Relaxed structures from a DFT study of the gas-phase ligand exchange MoO2F2 + Zn(C2H5)2 → MoO2(C2H5)F + Zn(C2H5)F

They can include metastable forms and fragments. Learned potentials proposed many of the starting structures.

The products' complex (4 C, 2 F, 10 H, 1 Mo, 2 O and 1 Zn atoms, singlet), relaxed in ωB97X-D3(BJ):
20
pbc="F F F"
Mo 0.232 -1.89 0.083
F 1.69 -2.483 -0.895
F 0.579 -0.162 -1.252
O 0.445 -0.653 1.278
O -0.156 -3.261 0.934
Zn 0.816 1.065 0.228
C -1.639 -1.726 -0.848
H -1.861 -0.673 -1.066
H -2.427 -2.156 -0.215
C -1.418 -2.536 -2.132
H -1.13 -3.579 -1.918
H -0.641 -2.084 -2.768
H -2.345 -2.577 -2.727
C 1.167 2.918 0.719
H 0.484 3.558 0.135
H 2.183 3.168 0.366
C 1.032 3.21 2.219
H 0.016 2.996 2.589
H 1.725 2.599 2.82
H 1.246 4.268 2.45

The reactants' complex (4 C, 2 F, 10 H, 1 Mo, 2 O and 1 Zn atoms, singlet), relaxed in ωB97X-D3(BJ):
20
pbc="F F F"
Mo 1.048 -1.94 0.273
F -0.793 -2.116 0.198
F 2.016 -2.336 -1.243
O 1.465 -0.452 0.894
O 1.542 -3.041 1.404
Zn -0.698 0.697 -0.271
C -1.561 1.382 1.338
H -2.633 1.539 1.123
H -1.154 2.384 1.563
C -1.401 0.467 2.564
H -1.816 -0.539 2.382
H -0.342 0.336 2.839
H -1.917 0.869 3.453
C 0.074 0.064 -1.972
H -0.698 0.349 -2.713
H 0.129 -1.033 -2.114
C 1.416 0.709 -2.355
H 1.345 1.81 -2.357
H 1.756 0.404 -3.359
H 2.22 0.449 -1.649
